Relaxed point defects in Ga2Te5 (I4/m)

Each is one defect in a periodic cell, named by the atoms that it adds and removes. Nearby atoms may have rearranged, and its site needn't be the most stable one. Unless it was free, the lattice is the bulk crystal's, which may come from another functional.

One Ga vacancy (Ga15Te40, charge +1), relaxed in r2SCAN+rVV10:
55
Lattice="8.0056 -8.0056 6.8594 8.0056 8.0056 6.8594 -8.0056 -8.0056 6.8594" pbc="T T T"
Te 1.359 -2.498 3.424
Te 2.472 1.381 3.401
Ga 0.015 -4.006 5.14
Ga 3.952 0.015 5.133
Te -1.499 -2.652 6.838
Te 6.482 -2.585 6.766
Te 5.374 1.466 6.844
Te 6.49 5.355 6.828
Te -0.007 -7.986 6.855
Te -2.665 -6.495 6.867
Te 5.38 -6.465 6.867
Te 1.499 -5.356 6.878
Te 2.647 -1.503 6.865
Te -0.002 -0.011 6.877
Ga 7.995 4.023 8.546
Ga -4.001 -8.006 8.575
Ga 4.026 -8.007 8.565
Ga -0.003 -3.99 8.594
Ga 4.024 -0.024 8.575
Te 1.392 -10.535 10.295
Te -2.537 -9.373 10.331
Te 5.51 -9.355 10.295
Te 2.554 -6.618 10.279
Te -1.331 -5.523 10.284
Te 6.623 -5.529 10.324
Te 1.364 -2.495 10.288
Te 9.424 -2.508 10.333
Te 5.548 -1.378 10.293
Te 10.507 1.35 10.256
Te 2.551 1.365 10.285
Te 6.664 2.508 10.278
Te 4.023 4.001 10.28
Te 4.133 -4.047 10.417
Te 11.915 -3.982 10.431
Ga 8.019 -4.016 11.939
Ga 3.986 -8.038 12.011
Ga 0.015 -4.008 12
Ga 4.039 -0.007 11.987
Ga 12.013 0.051 12.011
Ga 0.014 -12.007 12.063
Te -0.039 -8.096 13.577
Te 1.498 -13.401 13.713
Te 2.614 -9.536 13.719
Te 5.361 -6.546 13.705
Te 1.512 -5.35 13.739
Te 9.48 -5.388 13.727
Te 6.536 -2.626 13.687
Te 10.636 -1.455 13.691
Te 2.613 -1.448 13.696
Ga 3.997 -8.03 15.427
Ga 8.003 -3.992 15.431
Te 3.993 -4.004 17.139
Te 5.46 -9.387 17.181
Te 6.633 -5.471 17.153
Te 8.034 -7.884 20.433

One Ga vacancy (Ga15Te40, charge +3), relaxed in r2SCAN+rVV10:
55
Lattice="8.0056 -8.0056 6.8594 8.0056 8.0056 6.8594 -8.0056 -8.0056 6.8594" pbc="T T T"
Te 1.377 -2.524 3.432
Te 2.44 1.428 3.378
Ga 0.013 -4.015 5.143
Ga 3.898 0.089 5.145
Te 6.354 -2.521 6.482
Te -1.476 -2.625 6.834
Te 6.578 5.43 6.824
Te 0.011 -8.002 6.884
Te -2.626 -6.511 6.863
Te 5.419 -6.449 6.901
Te 1.494 -5.371 6.874
Te 2.607 -1.474 6.852
Te -0.003 -0.002 6.874
Te 5.36 1.5 6.862
Te 7.913 -0.095 7.01
Te 8.114 -7.86 7.05
Ga -4.012 -7.978 8.567
Ga 4.036 -8.025 8.568
Ga 0 -3.997 8.583
Ga 4.002 -0.019 8.575
Ga 7.994 4.011 8.562
Te 4.141 -4.1 10.103
Te 1.389 -10.524 10.272
Te 5.483 -9.41 10.301
Te 2.526 -6.642 10.261
Te -1.41 -5.451 10.292
Te 1.451 -2.567 10.282
Te 5.558 -1.412 10.257
Te 10.528 1.366 10.27
Te 6.644 2.507 10.29
Te 4.005 3.978 10.271
Te -2.546 -9.371 10.43
Te 2.539 1.346 10.366
Te 9.442 -2.379 10.518
Te 6.574 -5.647 10.599
Ga 0.012 -12.032 11.997
Ga 3.923 -8.105 11.992
Ga 0.03 -4.012 12.001
Ga 8.038 -3.997 12.004
Ga 4.085 -0.046 12
Ga 12.07 0.088 12.009
Te 1.609 -13.401 13.537
Te 5.342 -6.541 13.591
Te 10.645 -1.462 13.618
Te 2.575 -9.567 13.746
Te 1.463 -5.429 13.748
Te 9.516 -5.372 13.749
Te 6.524 -2.62 13.713
Te 2.636 -1.472 13.712
Ga 3.998 -8.027 15.424
Ga 8.001 -4 15.432
Te 3.888 -11.895 16.959
Te 6.639 -5.511 17.126
Te 3.991 -4.016 17.124
Te 5.493 -9.371 17.165

One Ga vacancy (Ga15Te40, charge -1, atomic moments summing to 1.2 μB), relaxed in r2SCAN+rVV10:
55
Lattice="8.0056 -8.0056 6.8594 8.0056 8.0056 6.8594 -8.0056 -8.0056 6.8594" pbc="T T T"
Te 1.36 -2.513 3.425
Te 2.481 1.383 3.397
Ga 0.015 -4.008 5.143
Ga 3.96 0.018 5.119
Te -1.486 -2.65 6.842
Te 6.493 -2.605 6.78
Te 5.365 1.464 6.835
Te 6.504 5.348 6.831
Te -2.655 -6.505 6.858
Te 5.378 -6.478 6.881
Te 1.488 -5.359 6.88
Te 2.645 -1.489 6.852
Te -0.001 -0.004 6.866
Ga 8 4.02 8.539
Ga -4.005 -8.002 8.568
Ga 4.021 -8.009 8.573
Ga -0.002 -3.991 8.599
Ga 4.025 -0.02 8.568
Te 1.382 -10.535 10.293
Te -2.542 -9.367 10.301
Te 5.501 -9.368 10.299
Te 2.549 -6.641 10.296
Te -1.33 -5.511 10.282
Te 6.626 -5.52 10.335
Te 4.111 -4.055 10.345
Te 1.352 -2.498 10.285
Te 9.398 -2.517 10.328
Te 5.533 -1.38 10.286
Te 2.555 1.361 10.276
Te 10.514 1.358 10.269
Te 6.661 2.522 10.278
Te 4.014 4.003 10.269
Te 11.923 -3.963 10.357
Ga 8.019 -4.017 11.94
Ga 3.992 -8.044 12.021
Ga 0.014 -4.009 11.998
Ga 4.042 -0.006 11.98
Ga 12.014 0.053 12.021
Ga 0.009 -12.007 12.065
Te 0.047 -15.901 13.649
Te 1.492 -13.38 13.709
Te 2.622 -9.53 13.728
Te -0.047 -8.095 13.658
Te 5.354 -6.549 13.718
Te 9.48 -5.377 13.734
Te 1.506 -5.343 13.735
Te 6.538 -2.633 13.694
Te 10.644 -1.454 13.702
Te 2.631 -1.449 13.687
Te 8 0.011 13.708
Ga 3.996 -8.027 15.437
Ga 8.004 -3.992 15.433
Te 6.638 -5.474 17.148
Te 4.002 -4.005 17.13
Te 5.463 -9.367 17.189

One Ga vacancy (Ga15Te40, charge -3), relaxed in r2SCAN+rVV10:
55
Lattice="8.0056 -8.0056 6.8594 8.0056 8.0056 6.8594 -8.0056 -8.0056 6.8594" pbc="T T T"
Te 1.36 -2.52 3.423
Te 2.486 1.392 3.365
Ga 0.013 -4.01 5.141
Ga 3.953 0.027 5.099
Te -2.64 -6.515 6.832
Te -1.477 -2.649 6.845
Te 6.458 -2.585 6.767
Te 2.641 -1.482 6.837
Te 7.932 -0.106 6.804
Te 5.353 1.467 6.819
Te 6.5 5.329 6.836
Te -0.016 -8.005 6.869
Te 5.395 -6.486 6.907
Te 1.484 -5.358 6.878
Te 0.011 0.003 6.87
Ga -3.997 -8.011 8.55
Ga 8.002 4.019 8.533
Ga 4.01 -8.013 8.583
Ga 0.001 -3.992 8.608
Ga 4.012 -0.006 8.56
Te 1.366 -10.545 10.312
Te -2.545 -9.354 10.292
Te 5.49 -9.369 10.322
Te 2.542 -6.655 10.317
Te 6.597 -5.551 10.348
Te -1.32 -5.511 10.276
Te 4.118 -4.083 10.321
Te 11.902 -3.925 10.332
Te 1.329 -2.495 10.289
Te 9.416 -2.473 10.332
Te 5.527 -1.39 10.252
Te 2.544 1.356 10.268
Te 10.527 1.362 10.292
Te 6.658 2.526 10.275
Ga 8.017 -4.012 11.873
Ga 3.983 -8.045 12.045
Ga 0.008 -4.013 12
Ga 4.046 -0.006 11.954
Ga 12.024 0.052 12.045
Ga 0.008 -12.014 12.128
Te 0.086 -15.895 13.676
Te 1.525 -13.405 13.701
Te 5.356 -6.548 13.725
Te 9.466 -5.364 13.717
Te 1.509 -5.328 13.739
Te 6.55 -2.641 13.677
Te 2.655 -1.465 13.658
Te 10.655 -1.457 13.717
Te 2.613 -9.527 13.759
Ga 4.011 -8.018 15.447
Ga 8.005 -3.988 15.432
Te 4.013 -4.016 17.139
Te 12.012 -3.987 17.13
Te 5.473 -9.356 17.208
Te 6.651 -5.464 17.159

One Ga vacancy (Ga15Te40, charge -2, atomic moments summing to 0.6 μB), relaxed in r2SCAN+rVV10:
55
Lattice="8.0056 -8.0056 6.8594 8.0056 8.0056 6.8594 -8.0056 -8.0056 6.8594" pbc="T T T"
Te 1.356 -2.514 3.419
Te 2.487 1.39 3.381
Ga 0.014 -4.008 5.139
Ga 3.959 0.022 5.11
Te -2.648 -6.512 6.848
Te -1.481 -2.652 6.843
Te 6.472 -2.588 6.773
Te 2.643 -1.484 6.843
Te 5.362 1.465 6.825
Te 6.503 5.345 6.826
Te -0.01 -7.999 6.859
Te 5.385 -6.477 6.892
Te 1.487 -5.357 6.876
Te 0.005 -0.002 6.867
Ga 7.999 4.022 8.529
Ga -4.003 -8.008 8.561
Ga 4.022 -8.009 8.579
Ga 0.001 -3.993 8.602
Ga 4.021 -0.013 8.564
Te 1.372 -10.542 10.302
Te -2.539 -9.358 10.297
Te 5.499 -9.367 10.31
Te 2.547 -6.651 10.305
Te -1.323 -5.511 10.281
Te 6.611 -5.532 10.344
Te 4.112 -4.07 10.334
Te 11.919 -3.948 10.34
Te 1.345 -2.498 10.285
Te 9.406 -2.507 10.33
Te 5.526 -1.389 10.27
Te 2.547 1.355 10.274
Te 10.518 1.359 10.276
Te 6.66 2.524 10.272
Te 4.008 4.004 10.28
Ga 8.018 -4.019 11.918
Ga 3.988 -8.048 12.032
Ga 0.014 -4.01 11.998
Ga 4.043 -0.008 11.97
Ga 12.016 0.057 12.032
Ga 0.006 -12.005 12.101
Te 0.068 -15.888 13.659
Te 1.508 -13.394 13.702
Te 2.615 -9.535 13.739
Te -0.063 -8.107 13.662
Te 5.356 -6.555 13.723
Te 9.477 -5.372 13.732
Te 1.509 -5.338 13.734
Te 6.542 -2.639 13.688
Te 2.639 -1.454 13.674
Te 10.65 -1.452 13.713
Ga 3.997 -8.028 15.44
Ga 8.004 -3.99 15.433
Te 4.007 -4.004 17.144
Te 5.466 -9.358 17.199
Te 6.644 -5.463 17.156

One Te vacancy (Ga16Te39, charge +2), relaxed in r2SCAN+rVV10:
55
Lattice="8.0056 -8.0056 6.8594 8.0056 8.0056 6.8594 -8.0056 -8.0056 6.8594" pbc="T T T"
Te 2.549 1.351 3.345
Te 1.393 -2.544 3.443
Te -3.908 -4.066 3.487
Ga 3.996 0.049 5.146
Ga 0.032 -4.027 5.177
Te -1.482 -2.661 6.843
Te 6.575 5.342 6.845
Te -2.601 -6.552 6.863
Te 5.483 -6.592 6.865
Te 1.534 -5.374 6.883
Te 6.343 -2.52 6.851
Te 2.623 -1.433 6.85
Te 5.358 1.552 6.857
Te 7.992 7.721 6.853
Ga -3.993 -8.044 8.514
Ga 0.021 -4.004 8.549
Ga 4.075 -8.029 8.582
Ga 3.997 0.04 8.562
Ga 8.061 3.945 8.618
Ga 7.42 -3.281 9.073
Te 1.458 -10.467 10.168
Te -3.911 -4.066 10.232
Te -2.548 -9.41 10.332
Te 5.531 -9.381 10.336
Te 2.528 -6.693 10.272
Te -1.336 -5.522 10.257
Te 6.692 -5.465 10.256
Te 3.921 -4.11 10.296
Te 1.395 -2.539 10.285
Te 5.457 -1.407 10.256
Te 10.524 1.317 10.283
Te 6.67 2.48 10.313
Te 11.925 3.898 10.274
Te 9.467 -2.472 10.412
Te 2.552 1.349 10.352
Ga -0.584 -11.296 11.504
Ga 4.003 -8.051 12.032
Ga 0.062 -4.072 11.959
Ga 8.094 -4.064 12.042
Ga 12.064 -0.006 12.004
Ga 4.018 -0.025 12.058
Te 2.59 -9.531 13.717
Te 7.981 -8.013 13.716
Te 0.025 -7.929 13.72
Te 5.339 -6.533 13.729
Te 1.529 -5.382 13.73
Te 9.55 -5.444 13.737
Te 6.593 -2.663 13.698
Te 2.755 -1.648 13.706
Te 10.695 -1.482 13.721
Te 8.077 -0.035 13.718
Ga 4.001 -8.06 15.413
Ga 8.082 -4.045 15.392
Te 5.518 -9.379 17.137
Te 6.694 -5.466 17.171

One Te vacancy (Ga16Te39, charge -4), loosely relaxed in r2SCAN+rVV10:
55
Lattice="8.0056 -8.0056 6.8594 8.0056 8.0056 6.8594 -8.0056 -8.0056 6.8594" pbc="T T T"
Te 1.312 -2.509 3.384
Te 2.536 1.442 3.437
Ga -0.02 -3.989 5.098
Ga 3.982 -0.01 5.147
Te -1.48 -2.63 6.848
Te 6.348 5.176 6.836
Te -0.031 -7.98 6.851
Te 7.793 -7.296 6.865
Te -2.703 -6.43 6.862
Te 5.153 -6.289 6.863
Te 1.445 -5.331 6.872
Te 6.805 -2.941 6.887
Te 2.651 -1.542 6.86
Te 5.475 1.308 6.861
Ga 8.612 -4.69 8.429
Ga 7.948 4.002 8.503
Ga -4.034 -7.964 8.555
Ga 3.937 -7.937 8.563
Ga -0.027 -3.978 8.616
Ga 4.003 -0.034 8.57
Te 3.945 -11.871 10.184
Te 1.419 -10.416 10.159
Te 5.498 -9.287 10.225
Te 2.533 1.439 10.233
Te 10.492 1.351 10.194
Te -2.551 -9.369 10.257
Te -1.337 -5.508 10.274
Te 6.601 -5.453 10.329
Te 1.305 -2.5 10.329
Te 5.447 -1.374 10.342
Te 6.654 2.513 10.28
Te 2.481 -6.65 10.354
Te 4.001 -4.02 10.354
Te 11.938 -3.888 10.395
Te 9.435 -2.415 10.409
Ga 7.99 -3.941 11.947
Ga 4.008 -8.037 12.014
Ga 3.956 0.068 12.007
Ga 11.938 0.075 12.013
Ga -0.045 -4.031 12.063
Ga 0.632 -12.641 12.155
Te 2.756 -9.637 13.726
Te 0.045 -8.411 13.746
Te 8.023 -7.979 13.721
Te 5.366 -6.554 13.729
Te 1.524 -5.316 13.738
Te 9.447 -5.315 13.728
Te 6.5 -2.608 13.705
Te 10.59 -1.428 13.719
Te 2.426 -1.196 13.707
Ga 4.028 -8.058 15.442
Ga 7.981 -3.935 15.482
Te 6.616 -5.451 17.108
Te 4.03 -4.012 17.073
Te 5.511 -9.292 17.247

One Te vacancy (Ga16Te39, charge +1, atomic moments summing to 0.6 μB), relaxed in r2SCAN+rVV10:
55
Lattice="8.0056 -8.0056 6.8594 8.0056 8.0056 6.8594 -8.0056 -8.0056 6.8594" pbc="T T T"
Te 1.385 -2.527 3.419
Te 2.544 1.356 3.357
Ga 4.008 0.04 5.141
Ga 0.06 -4.026 5.165
Te -1.46 -2.663 6.838
Te 6.559 5.332 6.845
Te 5.479 -6.573 6.864
Te -2.597 -6.519 6.853
Te 1.556 -5.372 6.881
Te 6.358 -2.557 6.856
Te 2.639 -1.441 6.853
Te -0.003 -0.014 6.859
Te 5.367 1.541 6.86
Te 7.962 7.719 6.85
Ga -3.994 -8.037 8.499
Ga 4.07 -8.022 8.575
Ga 0.041 -4.006 8.554
Ga 4.007 0.034 8.574
Ga 8.044 3.935 8.625
Ga 7.391 -3.256 9.116
Te 1.481 -10.468 10.153
Te -1.328 -5.534 10.239
Te 11.935 3.898 10.248
Te -2.536 -9.399 10.305
Te 5.519 -9.378 10.337
Te 2.52 -6.694 10.269
Te 6.684 -5.477 10.28
Te -3.917 -4.066 10.255
Te 3.928 -4.105 10.328
Te 1.389 -2.529 10.302
Te 5.46 -1.396 10.292
Te 10.522 1.313 10.279
Te 2.537 1.358 10.337
Te 6.677 2.468 10.339
Te 4.084 3.947 10.322
Te 9.486 -2.475 10.427
Ga -0.615 -11.262 11.462
Ga 3.991 -8.046 12.036
Ga 0.051 -4.082 11.954
Ga 8.113 -4.077 12.039
Ga 12.063 -0.001 12.006
Ga 3.994 -0.023 12.075
Te 2.585 -9.541 13.718
Te 0.016 -7.962 13.721
Te 5.349 -6.535 13.722
Te 1.521 -5.376 13.732
Te 9.572 -5.44 13.74
Te 6.611 -2.666 13.696
Te 2.704 -1.653 13.72
Te 10.695 -1.484 13.717
Te 8.078 -0.029 13.718
Ga 4.001 -8.058 15.405
Ga 8.097 -4.051 15.394
Te 5.515 -9.376 17.133
Te 6.683 -5.475 17.148

One interstitial Ga atom (Ga17Te40, charge +3), relaxed in r2SCAN+rVV10:
57
Lattice="8.0056 -8.0056 6.8594 8.0056 8.0056 6.8594 -8.0056 -8.0056 6.8594" pbc="T T T"
Te 1.285 -2.517 3.407
Te 2.514 1.283 3.391
Ga -0.095 -4.03 5.144
Ga 4.022 -0.092 5.146
Te 1.458 -5.352 6.843
Te -1.534 -2.622 6.825
Te 6.531 -2.639 6.846
Te 2.622 -1.533 6.837
Te 0.002 -0.009 6.818
Te 5.343 1.466 6.834
Te 7.999 -8.004 6.941
Te -2.644 -6.535 6.863
Te 5.353 -6.479 6.896
Te 6.479 5.357 6.869
Ga -0.047 -4.008 8.529
Ga 4.016 -0.047 8.532
Ga -3.942 -8.08 8.56
Ga 3.936 -7.957 8.562
Ga 8.06 -3.932 8.563
Ga 7.937 3.946 8.561
Ga 7.999 -8.009 9.87
Te 1.427 -10.598 10.289
Te -2.409 -9.344 10.295
Te 5.488 -9.293 10.282
Te 2.405 -6.67 10.275
Te 6.718 -5.49 10.264
Te -1.426 -5.419 10.278
Te 3.784 -3.999 10.271
Te 1.355 -2.531 10.282
Te 9.343 -2.41 10.292
Te 5.414 -1.429 10.298
Te 2.528 1.356 10.27
Te 10.594 1.425 10.272
Te 6.669 2.406 10.283
Te 3.997 3.783 10.274
Ga 0.037 -12.001 12.035
Ga 3.985 -7.892 12.006
Ga -0.024 -4.028 12.025
Ga 8.113 -3.996 12.007
Ga 4.01 -0.027 12.029
Ga 11.984 0.033 12.033
Te 2.655 -9.458 13.68
Te 0.003 -7.998 13.698
Te 5.391 -6.477 13.712
Te 1.476 -5.363 13.734
Te 9.534 -5.393 13.723
Te 6.543 -2.664 13.67
Te 2.641 -1.529 13.742
Te 10.645 -1.484 13.715
Te 7.998 -0.008 13.702
Te 1.53 -13.364 13.769
Ga 3.996 -7.972 15.393
Ga 8.04 -3.987 15.394
Te 4.008 -11.795 17.135
Te 6.649 -5.477 17.146
Te 4.22 -4.011 17.138
Te 5.473 -9.364 17.16

One interstitial Ga atom (Ga17Te40, charge -1), relaxed in r2SCAN+rVV10:
57
Lattice="8.0056 -8.0056 6.8594 8.0056 8.0056 6.8594 -8.0056 -8.0056 6.8594" pbc="T T T"
Te 2.495 1.35 3.434
Te 1.428 -2.593 3.512
Te 3.997 3.962 3.467
Ga 0.971 -5.123 4.599
Ga -1.034 -2.807 4.55
Ga 3.982 -0.019 5.149
Te 5.351 -6.399 6.723
Te 7.961 -7.925 6.839
Te -2.657 -6.447 6.836
Te 6.476 -2.64 6.808
Te 2.615 -1.524 6.836
Te 5.371 1.469 6.843
Te 6.47 5.406 6.812
Te 0.045 0.04 6.874
Te 7.971 -0.035 6.869
Te 1.643 -5.497 7.125
Te -1.554 -2.565 7.093
Ga 3.68 -7.647 8.425
Ga -4.011 -7.977 8.544
Ga 0.04 -4.027 8.607
Ga 7.982 -3.98 8.555
Ga 3.975 -0.005 8.553
Ga 7.951 4.02 8.55
Te 5.226 -9.277 10.057
Te 10.723 1.323 10.096
Te 1.122 -10.368 10.244
Te -2.53 -9.36 10.287
Te -1.377 -5.494 10.328
Te 6.625 -5.496 10.266
Te 9.372 -2.505 10.272
Te 5.48 -1.298 10.316
Te 2.478 1.39 10.251
Te 4.005 -3.948 10.36
Te 1.364 -2.511 10.351
Te 6.49 2.667 10.41
Te 2.42 -6.519 10.507
Ga -0.03 -11.99 11.946
Ga 8.003 -4.006 11.94
Ga 3.989 -7.986 12.002
Ga -0.029 -3.993 12.037
Ga 11.989 -0.001 11.999
Ga 3.967 0.069 12.008
Te 2.624 -9.582 13.598
Te 6.46 -2.662 13.61
Te 1.464 -13.347 13.678
Te 5.407 -6.528 13.673
Te 1.457 -5.378 13.721
Te 9.511 -5.319 13.663
Te 10.562 -1.475 13.653
Te 2.583 -1.426 13.697
Te 7.927 -0.053 13.707
Ga 4.219 -8.288 15.301
Ga 7.968 -3.985 15.385
Te 4.189 -4.003 17.044
Te 11.764 -3.947 17.004
Te 6.805 -5.601 17.109
Te 5.545 -9.436 17.32

One interstitial Ga atom (Ga17Te40, charge +2, atomic moments summing to 0.7 μB), loosely relaxed in r2SCAN+rVV10:
57
Lattice="8.0056 -8.0056 6.8594 8.0056 8.0056 6.8594 -8.0056 -8.0056 6.8594" pbc="T T T"
Te 0.001 0.001 0.069
Te 1.366 -2.604 3.418
Ga -0.002 -0.004 3.389
Te 2.597 1.369 3.392
Ga -0.045 -4.072 5.135
Ga 4.05 -0.038 5.131
Te -2.638 -6.532 6.849
Te -1.512 -2.639 6.789
Te 6.522 -2.642 6.828
Te 2.635 -1.512 6.8
Te 5.36 1.479 6.849
Te 5.365 -6.5 6.889
Te 1.476 -5.367 6.867
Te 8.002 0.001 6.855
Te 6.501 5.365 6.866
Ga -0.024 -3.981 8.533
Ga 3.992 -0.027 8.529
Ga -3.937 -8.066 8.558
Ga 3.948 -7.973 8.558
Ga 8.047 -3.935 8.554
Ga 7.948 3.947 8.559
Te 1.391 -10.59 10.279
Te -2.426 -9.355 10.296
Te 5.402 -9.377 10.299
Te 2.428 -6.657 10.257
Te -1.393 -5.427 10.267
Te 6.637 -5.407 10.267
Te 3.845 -3.963 10.278
Te 1.345 -2.496 10.281
Te 9.354 -2.426 10.277
Te 5.423 -1.392 10.287
Te 2.49 1.344 10.256
Te 10.588 1.392 10.262
Te 6.654 2.423 10.275
Te 3.96 3.842 10.272
Ga 0.017 -12.028 12.017
Ga 3.936 -7.945 11.997
Ga -0.01 -4.006 12.014
Ga 8.062 -3.957 11.989
Ga 3.985 -0.007 12.014
Ga 12.013 0.02 12.018
Te 8.002 -8.007 13.638
Te 2.637 -9.482 13.705
Te 5.365 -6.496 13.674
Te 1.476 -5.37 13.722
Te 9.512 -5.37 13.684
Te 6.528 -2.643 13.685
Te 2.64 -1.509 13.74
Te 10.647 -1.485 13.701
Te 8.007 -0.005 13.711
Te 1.511 -13.371 13.759
Ga 4.02 -8 15.394
Ga 8.013 -4.007 15.391
Te 4.042 -11.852 17.141
Te 6.658 -5.513 17.13
Te 4.162 -4.043 17.136
Te 5.511 -9.355 17.152

One interstitial Te atom (Ga16Te41, charge +2), relaxed in r2SCAN+rVV10:
57
Lattice="8.0056 -8.0056 6.8594 8.0056 8.0056 6.8594 -8.0056 -8.0056 6.8594" pbc="T T T"
Te 1.349 -2.657 3.401
Te 2.574 1.323 3.4
Ga -0.07 -4.056 5.167
Ga 4.014 -0.064 5.152
Te 5.407 -6.559 6.783
Te 6.518 -2.681 6.82
Te -1.473 -2.592 6.834
Te 5.356 1.465 6.838
Te 6.51 5.357 6.776
Te -2.674 -6.533 6.855
Te 1.466 -5.391 6.853
Te 2.644 -1.529 6.881
Te 0.121 0.049 7.076
Ga -3.993 -8.096 8.538
Ga 3.952 -7.954 8.469
Ga -0.045 -4.026 8.522
Ga 8.05 -4.025 8.508
Ga 4.07 -0.064 8.543
Ga 7.924 3.938 8.504
Te 2.45 -6.671 10.226
Te -1.423 -5.476 10.237
Te 10.579 1.415 10.224
Te 1.433 -10.578 10.285
Te 5.28 -9.434 10.263
Te -2.431 -9.333 10.289
Te 7.843 -8.142 10.273
Te 6.586 -5.397 10.261
Te 3.793 -3.979 10.256
Te 1.323 -2.537 10.274
Te 9.322 -2.497 10.254
Te 5.478 -1.431 10.293
Te 2.506 1.273 10.257
Te 6.68 2.406 10.271
Te 3.969 3.689 10.268
Ga 0.039 -12.006 11.997
Ga 3.947 -7.93 12.022
Ga -0.034 -4.084 11.981
Ga 8.048 -4.016 12.009
Ga 4.043 -0.059 12.01
Ga 11.965 0.009 11.972
Te 0.07 -0.073 13.448
Te 1.512 -13.411 13.674
Te 2.62 -9.499 13.685
Te -0.015 -8.041 13.696
Te 5.393 -6.53 13.72
Te 1.461 -5.411 13.703
Te 6.516 -2.661 13.676
Te 2.653 -1.566 13.665
Te 10.605 -1.479 13.668
Te 7.967 0 13.689
Te 9.546 -5.344 13.756
Ga 3.98 -8.011 15.377
Ga 8.036 -3.942 15.4
Te 3.999 -11.865 17.117
Te 5.451 -9.406 17.126
Te 6.668 -5.497 17.103
Te 4.248 -4.033 17.119

One interstitial Te atom (Ga16Te41, charge +4), relaxed in r2SCAN+rVV10:
57
Lattice="8.0056 -8.0056 6.8594 8.0056 8.0056 6.8594 -8.0056 -8.0056 6.8594" pbc="T T T"
Te 0.002 0.002 0.045
Te 1.381 -2.674 3.419
Te -0.002 -0.001 3.423
Te 2.67 1.382 3.387
Ga 4.098 -0.076 5.146
Ga -0.083 -4.119 5.152
Te -2.64 -6.536 6.844
Te -1.537 -2.642 6.776
Te 6.524 -2.646 6.82
Te 2.639 -1.536 6.785
Te -0.003 -0.006 6.795
Te 5.367 -6.471 6.905
Te 1.478 -5.363 6.87
Te 7.997 0.001 6.858
Te 5.358 1.48 6.851
Te 6.466 5.368 6.882
Ga -3.89 -8.114 8.537
Ga 3.902 -7.927 8.542
Ga -0.039 -3.991 8.527
Ga 8.089 -3.887 8.537
Ga 4.005 -0.043 8.519
Ga 7.902 3.904 8.543
Te 1.432 -10.62 10.274
Te 5.333 -9.39 10.297
Te -2.359 -9.341 10.295
Te 2.357 -6.675 10.259
Te -1.435 -5.397 10.271
Te 6.62 -5.333 10.266
Te 3.734 -3.968 10.276
Te 1.323 -2.484 10.286
Te 9.342 -2.362 10.279
Te 5.392 -1.436 10.289
Te 2.48 1.323 10.255
Te 10.62 1.432 10.26
Te 6.67 2.358 10.275
Te 3.965 3.733 10.279
Ga 0.038 -12.023 12.024
Ga 3.89 -7.907 12.011
Ga -0.035 -4.013 12.031
Ga 8.102 -3.909 12.004
Ga 3.99 -0.03 12.028
Ga 12.007 0.041 12.03
Te 2.635 -9.48 13.706
Te 5.366 -6.469 13.654
Te 1.471 -5.369 13.721
Te 9.54 -5.371 13.665
Te 6.532 -2.638 13.687
Te 10.65 -1.482 13.698
Te 8.012 -0.004 13.711
Te 1.535 -13.373 13.775
Te 2.638 -1.543 13.753
Ga 4.009 -7.979 15.379
Ga 8.035 -3.998 15.375
Te 4.036 -11.745 17.137
Te 5.518 -9.334 17.149
Te 6.679 -5.524 17.123
Te 4.271 -4.037 17.142

One interstitial Te atom (Ga16Te41, charge -2), relaxed in r2SCAN+rVV10:
57
Lattice="8.0056 -8.0056 6.8594 8.0056 8.0056 6.8594 -8.0056 -8.0056 6.8594" pbc="T T T"
Te 2.569 1.336 3.438
Te 4.001 -4.002 3.477
Te 1.355 -2.534 3.514
Te 4.009 3.996 3.481
Ga -0.033 -4.02 5.207
Ga 4.038 0.016 5.2
Te -0.004 -8.005 6.905
Te -2.639 -6.516 6.908
Te 5.032 -6.261 6.888
Te 1.428 -5.355 6.934
Te -1.514 -2.622 6.898
Te 6.498 -2.608 6.879
Te 2.655 -1.47 6.905
Te -0.003 -0.001 6.913
Te 8.005 -0.003 6.917
Te 5.39 1.51 6.919
Te 6.644 5.44 6.879
Te 7.969 -7.993 8.318
Ga -3.935 -8.103 8.587
Ga 3.955 -7.92 8.564
Ga -0.037 -3.982 8.628
Ga 7.977 -3.987 8.6
Ga 4.034 0 8.625
Ga 8.017 3.996 8.624
Te 3.995 -12.007 10.331
Te 1.379 -10.5 10.311
Te 5.445 -9.35 10.31
Te -1.375 -5.499 10.323
Te 6.637 -5.498 10.331
Te 4.001 -4.007 10.337
Te 1.358 -2.513 10.346
Te 9.389 -2.534 10.331
Te 5.522 -1.385 10.314
Te 10.47 1.381 10.274
Te 6.617 2.516 10.346
Te -2.467 -9.39 10.397
Te 2.483 -6.628 10.361
Te 2.542 1.321 10.357
Ga -0.006 -11.979 12.03
Ga 8.046 -4.029 12.042
Ga 3.969 -8.02 12.051
Ga 0.022 -4.05 12.057
Ga 4.038 -0.097 12.102
Ga 11.946 0.099 12.078
Te 0.026 -0.009 12.452
Te 1.358 -13.453 13.75
Te 6.574 -2.651 13.726
Te 10.636 -1.49 13.746
Te 2.613 -9.525 13.758
Te 5.347 -6.539 13.763
Te 1.507 -5.403 13.79
Te 9.517 -5.388 13.778
Te 2.973 -1.75 13.793
Ga 3.965 -8.022 15.473
Ga 8.036 -3.98 15.459
Te 5.45 -9.323 17.228
Te 6.658 -5.466 17.155
